Relaxed structures: F-43m GaP(110) on F-43m SiC(110)

2 cells of GaP(110) on 3 of SiC(110), with [001] along [1-1-2]; the film is strained by −2.0% and −2.0% in the plane and +1.2% along its normal. The learned potential PET-MAD placed the film on the substrate, for up to three pairs of terminations. DFT then relaxed up to 6 Å on each side of the interface, with the rest of the substrate held and the rest of the film rigid, and the same atoms of each slab alone.

The strained slab of F-43m GaP(110) alone (20 Ga and 20 P atoms), relaxed in r2SCAN+rVV10:
40
Lattice="3.0762 4.3503 0 -6.1523 4.3503 0 0 0 32" pbc="T T F"
P -0.664 4.965 7.028
P -3.74 7.14 7.029
Ga 1.538 4.816 7.644
Ga -1.538 6.991 7.645
Ga -1.313 4.042 9.117
Ga -4.387 6.218 9.117
P -0.561 1.842 9.22
P -3.637 4.019 9.22
P -0.573 5.091 11.119
P -3.649 7.267 11.12
Ga 1.754 5.118 11.166
Ga -1.322 7.293 11.165
P -0.557 1.851 13.082
P -3.634 4.026 13.082
Ga -1.313 4.047 13.082
Ga -4.389 6.222 13.082
P -0.557 5.114 15.027
Ga 1.763 5.135 15.027
P -3.633 7.289 15.027
Ga -1.313 7.31 15.027
P -0.557 1.851 16.972
P -3.634 4.026 16.972
Ga -1.313 4.047 16.973
Ga -4.389 6.222 16.973
P -0.557 5.114 18.918
Ga 1.763 5.135 18.918
P -3.633 7.289 18.918
Ga -1.313 7.31 18.918
Ga -1.321 4.032 20.835
Ga -4.397 6.207 20.835
P -0.572 1.829 20.88
P -3.648 4.005 20.88
P -0.559 5.108 22.781
P -3.635 7.284 22.781
Ga 1.766 5.133 22.884
Ga -1.31 7.308 22.884
Ga -1.536 3.731 24.355
Ga -4.612 5.906 24.355
P -0.661 1.706 24.972
P -3.737 3.881 24.972
